Relaxed structures from a DFT study of SiBr3N(CH3)2 adsorbed on Si-terminated C49-TiSi2(021) (axes a < c < b)

They can include metastable forms and reference structures, such as a clean host or a free molecule. Learned potentials proposed many of the starting structures, and made any amorphous part.

A slab (Br3C2H6NSi61Ti30), relaxed in rev-vdW-DF2 with the first 50 atoms held:
103
Lattice="11.7086 0 0 -1.6479 11.592 0 0 0 27.5" pbc="T T F"
Si 1.822 2.099 6
Si 10.859 4.418 6
Si 8.188 6.736 6
Si 5.517 9.055 6
Si 2.845 11.373 6
Si 8.806 2.053 6.371
Si 6.135 4.371 6.371
Si 3.464 6.689 6.371
Si 0.793 9.008 6.371
Si 9.83 11.326 6.371
Ti 7.108 0.096 7.026
Ti 4.437 2.414 7.026
Ti 1.766 4.732 7.026
Ti -0.906 7.051 7.026
Ti 8.132 9.369 7.026
Ti 11.299 2.226 7.299
Ti 8.627 4.544 7.299
Ti 5.956 6.863 7.299
Ti 3.285 9.181 7.299
Ti 0.614 11.499 7.299
Si 9.6 0.269 7.954
Si 6.929 2.587 7.954
Si 4.258 4.906 7.954
Si 1.586 7.224 7.954
Si -1.085 9.543 7.954
Si 4.876 0.222 8.325
Si 2.205 2.541 8.325
Si -0.466 4.859 8.325
Si 8.571 7.177 8.325
Si 5.9 9.496 8.325
Si 0.732 0.844 9.162
Si 9.77 3.162 9.162
Si 7.098 5.481 9.162
Si 4.427 7.799 9.162
Si 1.756 10.117 9.162
Si 7.717 0.797 9.533
Si 5.045 3.115 9.533
Si 2.374 5.434 9.533
Si -0.297 7.752 9.533
Si 8.74 10.07 9.533
Ti 3.347 1.158 10.188
Ti 0.676 3.477 10.188
Ti 9.713 5.795 10.188
Ti 7.042 8.114 10.188
Ti 4.371 10.432 10.188
Ti 10.209 0.97 10.46
Ti 7.538 3.289 10.46
Ti 4.866 5.607 10.46
Ti 2.195 7.926 10.46
Ti -0.476 10.244 10.46
Si 5.844 1.339 11.14
Si 3.175 3.656 11.14
Si 0.503 5.973 11.134
Si 9.538 8.292 11.134
Si 6.866 10.612 11.134
Si 1.148 1.324 11.514
Si 10.183 3.64 11.515
Si 7.51 5.955 11.514
Si 4.843 8.276 11.515
Si 2.172 10.597 11.514
Si 8.711 1.946 12.326
Si 6.042 4.263 12.326
Si 3.371 6.58 12.326
Si 0.701 8.902 12.326
Si 9.738 11.22 12.326
Si 3.926 1.825 12.818
Si 1.254 4.144 12.816
Si 10.294 6.457 12.809
Si 7.615 8.782 12.809
Si 4.95 11.098 12.816
Ti 11.252 2.17 13.334
Ti 8.575 4.487 13.338
Ti 5.907 6.803 13.338
Ti 3.236 9.127 13.334
Ti 0.564 11.443 13.331
Ti 6.458 2.058 13.627
Ti 3.8 4.365 13.628
Ti 1.118 6.685 13.612
Ti 10.155 9.002 13.611
Ti 7.485 11.321 13.612
Si 8.491 7.085 14.347
Si 4.785 0.115 14.354
Si 2.111 2.435 14.354
Si -0.548 4.763 14.369
Si 5.816 9.401 14.369
Si 8.897 2.143 14.638
Si 3.541 6.792 14.639
Si 0.871 9.102 14.642
Si 9.912 11.417 14.642
Si 6.22 4.468 14.673
H 8.632 5.417 16.799
H 6.825 6.986 16.801
H 8.395 3.743 17.367
N 6.656 4.967 17.374
H 5.202 6.517 17.37
C 8.111 4.79 17.54
C 6.278 6.383 17.542
Br 6.273 1.764 17.62
Br 3.539 4.139 17.62
Si 5.648 3.806 18.194
H 8.439 5.093 18.551
H 6.533 6.749 18.553
Br 5.841 4.027 20.407

A slab (Br3C2H6NSi61Ti30), relaxed in rev-vdW-DF2 with the first 50 atoms held:
103
Lattice="11.7086 0 0 -1.6479 11.592 0 0 0 27.5" pbc="T T F"
Si 1.822 2.099 6
Si 10.859 4.418 6
Si 8.188 6.736 6
Si 5.517 9.055 6
Si 2.845 11.373 6
Si 8.806 2.053 6.371
Si 6.135 4.371 6.371
Si 3.464 6.689 6.371
Si 0.793 9.008 6.371
Si 9.83 11.326 6.371
Ti 7.108 0.096 7.026
Ti 4.437 2.414 7.026
Ti 1.766 4.732 7.026
Ti -0.906 7.051 7.026
Ti 8.132 9.369 7.026
Ti 11.299 2.226 7.299
Ti 8.627 4.544 7.299
Ti 5.956 6.863 7.299
Ti 3.285 9.181 7.299
Ti 0.614 11.499 7.299
Si 9.6 0.269 7.954
Si 6.929 2.587 7.954
Si 4.258 4.906 7.954
Si 1.586 7.224 7.954
Si -1.085 9.543 7.954
Si 4.876 0.222 8.325
Si 2.205 2.541 8.325
Si -0.466 4.859 8.325
Si 8.571 7.177 8.325
Si 5.9 9.496 8.325
Si 0.732 0.844 9.162
Si 9.77 3.162 9.162
Si 7.098 5.481 9.162
Si 4.427 7.799 9.162
Si 1.756 10.117 9.162
Si 7.717 0.797 9.533
Si 5.045 3.115 9.533
Si 2.374 5.434 9.533
Si -0.297 7.752 9.533
Si 8.74 10.07 9.533
Ti 3.347 1.158 10.188
Ti 0.676 3.477 10.188
Ti 9.713 5.795 10.188
Ti 7.042 8.114 10.188
Ti 4.371 10.432 10.188
Ti 10.209 0.97 10.46
Ti 7.538 3.289 10.46
Ti 4.866 5.607 10.46
Ti 2.195 7.926 10.46
Ti -0.476 10.244 10.46
Si 5.843 1.34 11.133
Si 3.176 3.655 11.133
Si 0.502 5.973 11.134
Si 9.538 8.291 11.136
Si 6.867 10.611 11.134
Si 1.147 1.323 11.515
Si 10.183 3.643 11.518
Si 7.514 5.959 11.519
Si 4.845 8.276 11.518
Si 2.171 10.596 11.515
Si 8.713 1.946 12.325
Si 6.045 4.267 12.322
Si 3.372 6.582 12.325
Si 0.701 8.902 12.327
Si 9.738 11.22 12.327
Si 3.924 1.823 12.812
Si 1.257 4.141 12.808
Si 10.292 6.455 12.815
Si 7.614 8.78 12.814
Si 4.946 11.101 12.808
Ti 11.25 2.172 13.339
Ti 8.569 4.489 13.347
Ti 5.909 6.797 13.347
Ti 3.238 9.126 13.339
Ti 0.565 11.443 13.336
Ti 6.457 2.054 13.608
Ti 3.797 4.364 13.607
Ti 1.118 6.683 13.612
Ti 10.154 9.001 13.615
Ti 7.482 11.321 13.612
Si 4.794 0.128 14.365
Si 2.123 2.446 14.365
Si -0.534 4.754 14.363
Si 8.493 7.087 14.358
Si 5.805 9.413 14.362
Si 8.889 2.142 14.64
Si 3.541 6.783 14.64
Si 0.872 9.1 14.643
Si 9.91 11.418 14.643
Si 6.196 4.441 14.668
H 5.815 2.18 16.807
H 3.995 3.771 16.809
N 5.958 4.18 17.448
H 7.406 2.623 17.481
H 4.229 5.415 17.46
C 6.324 2.761 17.596
C 4.505 4.361 17.59
Br 9.082 4.991 17.622
Br 6.359 7.383 17.615
Si 6.981 5.347 18.225
H 6.01 2.369 18.58
H 4.153 4.013 18.579
Br 6.835 5.189 20.446

A slab (Br3C2H6NSi61Ti30), relaxed in rev-vdW-DF2 with the first 50 atoms held:
103
Lattice="11.7086 0 0 -1.6479 11.592 0 0 0 27.5" pbc="T T F"
Si 1.822 2.099 6
Si 10.859 4.418 6
Si 8.188 6.736 6
Si 5.517 9.055 6
Si 2.845 11.373 6
Si 8.806 2.053 6.371
Si 6.135 4.371 6.371
Si 3.464 6.689 6.371
Si 0.793 9.008 6.371
Si 9.83 11.326 6.371
Ti 7.108 0.096 7.026
Ti 4.437 2.414 7.026
Ti 1.766 4.732 7.026
Ti -0.906 7.051 7.026
Ti 8.132 9.369 7.026
Ti 11.299 2.226 7.299
Ti 8.627 4.544 7.299
Ti 5.956 6.863 7.299
Ti 3.285 9.181 7.299
Ti 0.614 11.499 7.299
Si 9.6 0.269 7.954
Si 6.929 2.587 7.954
Si 4.258 4.906 7.954
Si 1.586 7.224 7.954
Si -1.085 9.543 7.954
Si 4.876 0.222 8.325
Si 2.205 2.541 8.325
Si -0.466 4.859 8.325
Si 8.571 7.177 8.325
Si 5.9 9.496 8.325
Si 0.732 0.844 9.162
Si 9.77 3.162 9.162
Si 7.098 5.481 9.162
Si 4.427 7.799 9.162
Si 1.756 10.117 9.162
Si 7.717 0.797 9.533
Si 5.045 3.115 9.533
Si 2.374 5.434 9.533
Si -0.297 7.752 9.533
Si 8.74 10.07 9.533
Ti 3.347 1.158 10.188
Ti 0.676 3.477 10.188
Ti 9.713 5.795 10.188
Ti 7.042 8.114 10.188
Ti 4.371 10.432 10.188
Ti 10.209 0.97 10.46
Ti 7.538 3.289 10.46
Ti 4.866 5.607 10.46
Ti 2.195 7.926 10.46
Ti -0.476 10.244 10.46
Si 5.843 1.34 11.133
Si 3.175 3.655 11.133
Si 0.502 5.973 11.134
Si 9.538 8.292 11.136
Si 6.867 10.611 11.134
Si 1.148 1.323 11.515
Si 10.183 3.643 11.518
Si 7.514 5.96 11.519
Si 4.845 8.276 11.518
Si 2.172 10.596 11.515
Si 8.714 1.946 12.325
Si 6.045 4.267 12.321
Si 3.372 6.582 12.325
Si 0.701 8.902 12.327
Si 9.738 11.22 12.327
Si 3.924 1.823 12.812
Si 1.258 4.141 12.808
Si 10.293 6.456 12.814
Si 7.614 8.78 12.815
Si 4.946 11.101 12.808
Ti 11.25 2.172 13.339
Ti 8.57 4.489 13.346
Ti 5.909 6.798 13.347
Ti 3.238 9.125 13.339
Ti 0.565 11.443 13.337
Ti 6.457 2.054 13.607
Ti 3.797 4.364 13.607
Ti 1.119 6.683 13.612
Ti 10.154 9.001 13.615
Ti 7.482 11.322 13.612
Si 4.794 0.127 14.365
Si 2.122 2.446 14.365
Si -0.535 4.754 14.363
Si 8.493 7.087 14.358
Si 5.806 9.414 14.363
Si 8.889 2.142 14.64
Si 3.542 6.783 14.64
Si 0.872 9.1 14.643
Si 9.91 11.417 14.643
Si 6.199 4.443 14.666
H 5.845 2.17 16.816
H 4.013 3.746 16.816
H 7.436 2.629 17.479
N 5.972 4.17 17.457
H 4.231 5.388 17.476
C 6.353 2.756 17.602
C 4.517 4.336 17.601
Br 9.088 5.011 17.625
Br 6.341 7.377 17.62
Si 6.984 5.347 18.231
H 6.05 2.359 18.587
H 4.169 3.979 18.586
Br 6.843 5.189 20.453

A slab (Br3C2H6NSi61Ti30), relaxed in rev-vdW-DF2 with the first 50 atoms held:
103
Lattice="11.7086 0 0 -1.6479 11.592 0 0 0 27.5" pbc="T T F"
Si 1.822 2.099 6
Si 10.859 4.418 6
Si 8.188 6.736 6
Si 5.517 9.055 6
Si 2.845 11.373 6
Si 8.806 2.053 6.371
Si 6.135 4.371 6.371
Si 3.464 6.689 6.371
Si 0.793 9.008 6.371
Si 9.83 11.326 6.371
Ti 7.108 0.096 7.026
Ti 4.437 2.414 7.026
Ti 1.766 4.732 7.026
Ti -0.906 7.051 7.026
Ti 8.132 9.369 7.026
Ti 11.299 2.226 7.299
Ti 8.627 4.544 7.299
Ti 5.956 6.863 7.299
Ti 3.285 9.181 7.299
Ti 0.614 11.499 7.299
Si 9.6 0.269 7.954
Si 6.929 2.587 7.954
Si 4.258 4.906 7.954
Si 1.586 7.224 7.954
Si -1.085 9.543 7.954
Si 4.876 0.222 8.325
Si 2.205 2.541 8.325
Si -0.466 4.859 8.325
Si 8.571 7.177 8.325
Si 5.9 9.496 8.325
Si 0.732 0.844 9.162
Si 9.77 3.162 9.162
Si 7.098 5.481 9.162
Si 4.427 7.799 9.162
Si 1.756 10.117 9.162
Si 7.717 0.797 9.533
Si 5.045 3.115 9.533
Si 2.374 5.434 9.533
Si -0.297 7.752 9.533
Si 8.74 10.07 9.533
Ti 3.347 1.158 10.188
Ti 0.676 3.477 10.188
Ti 9.713 5.795 10.188
Ti 7.042 8.114 10.188
Ti 4.371 10.432 10.188
Ti 10.209 0.97 10.46
Ti 7.538 3.289 10.46
Ti 4.866 5.607 10.46
Ti 2.195 7.926 10.46
Ti -0.476 10.244 10.46
Si 5.846 1.337 11.14
Si 3.174 3.655 11.134
Si 0.501 5.974 11.134
Si 9.537 8.294 11.134
Si 6.867 10.613 11.14
Si 1.146 1.322 11.515
Si 10.182 3.637 11.514
Si 7.514 5.958 11.515
Si 4.844 8.279 11.514
Si 2.172 10.597 11.514
Si 8.713 1.945 12.326
Si 6.043 4.262 12.326
Si 3.372 6.584 12.326
Si 0.701 8.902 12.326
Si 9.734 11.219 12.326
Si 3.925 1.826 12.816
Si 1.257 4.138 12.809
Si 10.286 6.464 12.809
Si 7.621 8.78 12.816
Si 4.95 11.099 12.818
Ti 11.246 2.17 13.338
Ti 8.578 4.485 13.337
Ti 5.908 6.809 13.334
Ti 3.236 9.124 13.331
Ti 0.567 11.444 13.334
Ti 6.471 2.047 13.627
Ti 3.789 4.367 13.612
Ti 1.117 6.684 13.611
Ti 10.156 9.003 13.613
Ti 7.482 11.332 13.628
Si -0.546 4.767 14.346
Si 4.783 0.117 14.354
Si 2.123 2.444 14.369
Si 8.487 7.083 14.368
Si 5.809 9.389 14.355
Si 6.213 4.473 14.638
Si 3.542 6.784 14.642
Si 0.875 9.099 14.642
Si 9.921 11.418 14.639
Si 8.89 2.151 14.673
H -0.42 3.14 16.804
H 9.465 4.688 16.794
H 11.067 1.461 17.358
N 9.318 2.669 17.375
H 7.85 4.207 17.379
C 10.774 2.503 17.541
C 8.928 4.082 17.542
Br 6.207 1.818 17.624
Br 7.308 11.054 17.62
Si 8.319 1.501 18.196
H 9.189 4.453 18.55
H 11.101 2.801 18.553
Br 8.513 1.721 20.409

A slab (Br3C2H6NSi61Ti30), relaxed in rev-vdW-DF2 with the first 50 atoms held:
103
Lattice="11.7086 0 0 -1.6479 11.592 0 0 0 27.5" pbc="T T F"
Si 1.822 2.099 6
Si 10.859 4.418 6
Si 8.188 6.736 6
Si 5.517 9.055 6
Si 2.845 11.373 6
Si 8.806 2.053 6.371
Si 6.135 4.371 6.371
Si 3.464 6.689 6.371
Si 0.793 9.008 6.371
Si 9.83 11.326 6.371
Ti 7.108 0.096 7.026
Ti 4.437 2.414 7.026
Ti 1.766 4.732 7.026
Ti -0.906 7.051 7.026
Ti 8.132 9.369 7.026
Ti 11.299 2.226 7.299
Ti 8.627 4.544 7.299
Ti 5.956 6.863 7.299
Ti 3.285 9.181 7.299
Ti 0.614 11.499 7.299
Si 9.6 0.269 7.954
Si 6.929 2.587 7.954
Si 4.258 4.906 7.954
Si 1.586 7.224 7.954
Si -1.085 9.543 7.954
Si 4.876 0.222 8.325
Si 2.205 2.541 8.325
Si -0.466 4.859 8.325
Si 8.571 7.177 8.325
Si 5.9 9.496 8.325
Si 0.732 0.844 9.162
Si 9.77 3.162 9.162
Si 7.098 5.481 9.162
Si 4.427 7.799 9.162
Si 1.756 10.117 9.162
Si 7.717 0.797 9.533
Si 5.045 3.115 9.533
Si 2.374 5.434 9.533
Si -0.297 7.752 9.533
Si 8.74 10.07 9.533
Ti 3.347 1.158 10.188
Ti 0.676 3.477 10.188
Ti 9.713 5.795 10.188
Ti 7.042 8.114 10.188
Ti 4.371 10.432 10.188
Ti 10.209 0.97 10.46
Ti 7.538 3.289 10.46
Ti 4.866 5.607 10.46
Ti 2.195 7.926 10.46
Ti -0.476 10.244 10.46
Si 5.845 1.339 11.139
Si 3.176 3.654 11.134
Si 0.5 5.974 11.134
Si 9.538 8.291 11.136
Si 6.866 10.611 11.136
Si 1.148 1.323 11.515
Si 10.182 3.642 11.517
Si 7.513 5.957 11.518
Si 4.844 8.277 11.517
Si 2.171 10.597 11.515
Si 8.712 1.943 12.319
Si 6.044 4.264 12.325
Si 3.369 6.581 12.321
Si 0.7 8.902 12.326
Si 9.739 11.22 12.327
Si 3.925 1.825 12.818
Si 1.257 4.142 12.808
Si 10.287 6.455 12.818
Si 7.617 8.777 12.812
Si 4.948 11.098 12.82
Ti 11.251 2.171 13.336
Ti 8.57 4.483 13.346
Ti 5.905 6.801 13.341
Ti 3.235 9.127 13.335
Ti 0.564 11.444 13.336
Ti 6.461 2.056 13.623
Ti 3.796 4.368 13.609
Ti 1.114 6.684 13.609
Ti 10.153 9 13.615
Ti 7.486 11.32 13.613
Si 4.789 0.123 14.366
Si 2.123 2.452 14.37
Si -0.537 4.752 14.362
Si 8.484 7.084 14.367
Si 5.817 9.399 14.37
Si 8.896 2.135 14.631
Si 3.532 6.793 14.631
Si 0.871 9.101 14.642
Si 9.913 11.417 14.643
Si 6.197 4.455 14.671
H 3.966 5.09 16.931
H 5.594 6.852 16.85
H 7.258 6.583 17.421
H 4.412 3.454 17.47
N 5.992 4.877 17.461
Br 9.188 4.401 17.592
C 6.206 6.328 17.602
Br 6.717 1.74 17.705
C 4.574 4.524 17.655
Si 7.146 3.842 18.246
H 5.911 6.684 18.606
H 4.23 4.777 18.674
Br 7.026 4.055 20.465
